Relaxed surfaces of CaTcSiO5 (C2/c)

Miller indices refer to the conventional cell with roughly a = 6.5 Å, b = 8.8 Å, c = 7.2 Å, beta = 114.0°. A slab's termination, or an adsorbate's site, needn't be the most stable one. Unless it was free, the lattice is the bulk crystal's, which may come from another functional.

A (100) slab (8 Ca, 40 O, 8 Si and 8 Tc atoms), relaxed in r2SCAN:
64
Lattice="7.1712 0 0 0 8.7562 0 0 0 26.2586" pbc="T T F"
O 6.663 3.749 7.732
O 3.077 5.006 7.73
O 1.563 1.88 7.979
O 5.15 6.875 7.979
O 4.039 0.716 8.366
Ca 4.326 3.1 8.443
Ca 0.741 5.655 8.444
O 0.453 8.04 8.368
Si 3.914 6.01 8.65
Tc 2.175 0.164 8.659
Si 0.328 2.745 8.651
Tc 5.76 8.591 8.659
O 6.42 1.688 9.318
O 2.835 7.068 9.317
O 1.079 3.707 9.765
O 4.664 5.048 9.764
O 1.961 0.611 10.525
O 5.546 8.144 10.525
O 3.848 2.536 10.913
O 0.263 6.219 10.914
Ca 6.134 1.458 11.643
Si 2.668 1.651 11.609
O 6.208 3.702 11.64
Tc 0.833 4.364 11.619
Tc 4.418 4.391 11.619
O 2.622 5.053 11.641
Si 6.254 7.104 11.609
Ca 2.551 7.297 11.643
O 1.464 2.526 12.277
O 5.049 6.229 12.276
O 3.344 0.614 12.67
O 6.929 8.142 12.67
O 4.166 3.764 13.588
O 0.58 4.992 13.589
O 6.046 1.851 13.982
O 2.46 6.904 13.982
Tc 6.677 0.013 14.64
O 1.302 0.675 14.618
Ca 1.373 2.919 14.616
Ca 4.961 5.836 14.615
O 4.888 8.08 14.618
Tc 3.091 8.742 14.639
Si 4.841 2.726 14.65
Si 1.256 6.029 14.65
O 3.661 1.841 15.345
O 0.076 6.914 15.345
O 5.549 3.766 15.733
O 1.963 4.989 15.733
O 6.431 0.67 16.494
O 2.845 8.085 16.494
O 1.089 2.69 16.942
O 4.675 6.066 16.941
Si 0.01 1.632 17.609
Tc 5.335 4.213 17.599
Tc 1.749 4.542 17.6
Si 3.596 7.123 17.608
Ca 3.183 1.277 17.815
Ca 6.769 7.478 17.815
O 3.47 3.662 17.89
O 7.056 5.094 17.892
O 5.946 2.497 18.28
O 2.361 6.259 18.279
O 0.847 0.628 18.528
O 4.432 8.128 18.527

A (11-1) slab (12 Ca, 60 O, 12 Si and 12 Tc atoms), relaxed in r2SCAN:
96
Lattice="7.4968 0 0 -3.2515 10.4917 0 0 0 31.1666" pbc="T T F"
O 2.526 5.216 6.798
Tc 2.081 5.065 8.401
O 0.859 3.87 9.021
Ca 4.502 2.986 9.304
O 1.333 6.695 9.441
Ca 2.956 8.3 9.375
O 2.886 1.557 9.457
O 6.475 1.978 9.895
O 3.491 5.081 9.863
O 4.981 7.313 9.887
O 5.99 4.778 9.986
O -3.036 10.058 10.01
O 1.909 10.064 10.164
Si 6.435 0.482 10.53
Si 4.833 5.784 10.475
Tc -0.036 3.58 10.699
Tc -1.649 8.894 10.817
Si 2.635 1.507 11.006
Si 1.068 6.698 11.048
O -0.128 7.735 11.445
O 1.371 2.402 11.572
O 2.459 0.005 11.696
O 3.933 2.3 11.732
O 0.844 5.211 11.662
O 2.392 7.483 11.673
O 4.688 5.82 12.111
O 6.38 0.593 12.179
O -1.058 3.413 12.34
O -2.626 8.643 12.339
Ca 1.229 9.466 12.479
Ca 2.564 3.971 12.85
Tc 5.378 2.063 13.171
Tc 3.751 7.263 13.187
Ca 0.605 0.058 13.627
Ca -1.12 5.219 13.668
O 4.299 0.689 13.985
O 2.669 5.947 13.987
O 2.876 8.801 14.224
O 4.467 3.559 14.255
O 6.766 1.826 14.671
O 0.754 4.111 14.657
O 5.13 7.058 14.668
O -0.901 9.346 14.691
O 1.845 1.714 14.785
O 0.177 6.908 14.813
Si 0.567 2.606 15.278
Si -1.069 7.84 15.303
Tc 3.267 0.447 15.56
Tc 1.612 5.735 15.6
Si 4.312 3.575 15.882
Si 2.697 8.834 15.857
O 1.451 9.765 16.347
O 3.034 4.468 16.376
O 4.125 2.071 16.503
O 5.611 4.356 16.489
O 2.529 7.327 16.469
O 3.994 9.615 16.492
O 0.413 2.623 16.905
O -1.248 7.872 16.936
O 2.21 0.235 17.174
O 0.58 5.493 17.175
Ca 6 0.963 17.492
Ca 4.274 6.124 17.532
Tc -0.499 4.119 17.989
Tc -2.124 9.41 17.973
Ca 2.315 2.212 18.309
Ca 0.399 7.207 18.681
O 5.938 2.769 18.82
O 4.253 8.03 18.821
O 0.191 0.361 19.049
O -1.501 5.589 18.981
O 0.946 3.882 19.428
O 4.036 0.971 19.498
O 2.42 6.177 19.464
O -0.764 9.19 19.487
O 3.508 3.78 19.587
O 1.756 8.938 19.715
Si 0.56 9.975 20.112
Si 2.244 4.675 20.154
Tc 3.277 7.779 20.343
Tc 4.915 2.602 20.461
Si -1.556 5.699 20.629
Si 0.046 0.397 20.685
O -0.281 6.609 20.996
O 4.664 6.616 21.15
O 6.386 1.404 21.174
O 1.388 1.101 21.297
O 5.901 4.204 21.265
O 4.144 9.36 21.273
O 1.993 4.624 21.703
O 0.295 9.979 21.719
Ca -1.328 8.374 21.784
Ca 0.377 3.196 21.856
O 4.021 2.311 22.139
Tc 2.798 1.118 22.758
O 2.35 0.967 24.361

A (111) slab (12 Ca, 60 O, 12 Si and 12 Tc atoms), relaxed in r2SCAN:
96
Lattice="10.9839 0 0 5.1959 10.0548 0 0 0 26.5192" pbc="T T F"
O 9.661 2.831 7.207
O 12.949 5.763 8.065
O 7.349 5.788 8.162
O 9.266 0.057 8.294
Tc 8.94 1.826 8.403
Ca 11.245 4.428 8.496
Ca 5.612 4.506 8.681
O 7.32 2.444 9.219
O 1.459 2.651 9.22
Si 13.39 6.173 9.528
Si 7.896 6.165 9.601
O 4.802 2.579 9.667
O 0.561 0.108 9.916
O 3.859 5.434 9.94
O 13.548 7.768 9.888
Tc 15.088 9.034 9.888
O 6.063 0.149 10.007
O 9.956 2.242 9.988
O 9.332 5.361 9.955
O 8.061 7.748 10.026
Tc 9.633 9.01 10.043
Si 11.556 1.717 10.15
Si 6.068 1.758 10.166
O 12.272 5.412 10.514
O 6.773 5.398 10.604
O 10.78 7.64 10.606
O 5.164 7.766 10.742
Ca 3.015 3.253 10.991
Ca 8.44 3.467 11.316
O 3.585 0.148 11.51
Tc 10.584 5.943 11.489
Tc 5.036 5.987 11.527
O 14.369 9.873 11.468
O 1.104 1.916 11.675
O 6.598 2.087 11.671
Ca 12.363 8.727 11.825
Ca 6.841 8.903 11.784
O 4.824 4.215 12.133
O 10.41 4.156 12.118
O 3.414 6.535 12.636
O 8.953 6.482 12.681
Si 9.569 0.162 13.05
Si 4.041 0.28 13.084
O 13.041 4.156 13.104
O 6.277 6.632 13.073
O 11.798 6.572 13.083
O 9.705 1.775 13.211
Tc 11.411 2.967 13.228
Tc 5.824 3.056 13.286
O 7.53 4.247 13.303
O 4.193 1.867 13.41
Si 13.193 5.743 13.429
O 5.169 9.445 13.441
O 10.632 9.506 13.426
Si 7.666 5.86 13.462
O 13.477 9.595 13.831
O 8.032 9.543 13.876
O 1.425 1.807 14.381
O 6.824 1.866 14.395
Ca 4.604 7.175 14.73
Ca 10.068 7.349 14.686
O 10.637 3.938 14.843
O 5.146 4.106 14.839
Tc 1.215 0.035 14.987
Tc 6.652 0.078 15.022
O 13.647 5.878 15.003
O 8.062 6.204 15.045
Ca 8.795 2.556 15.197
Ca 3.235 2.769 15.522
O 6.283 8.31 15.771
O 10.462 0.623 15.91
O 11.653 8.433 15.901
O 4.964 0.608 15.999
Si 11.166 4.265 16.349
Si 5.678 4.305 16.365
O 7.278 3.779 16.526
O 11.172 5.873 16.512
Tc 12.796 7.068 16.479
O 14.37 8.329 16.492
O 2.392 0.587 16.573
O 7.902 0.66 16.557
O 5.69 5.914 16.598
Tc 7.344 7.043 16.626
O 8.883 8.308 16.624
O 12.433 3.443 16.846
Si 14.534 9.912 16.914
Si 9.041 9.903 16.984
O 4.791 3.371 17.294
O 9.914 3.576 17.294
Ca 11.623 1.516 17.832
Ca 5.99 1.593 18.016
Tc 8.295 4.195 18.111
O 7.97 5.964 18.219
O 9.883 0.237 18.353
O 4.286 0.259 18.447
O 7.572 3.192 19.308
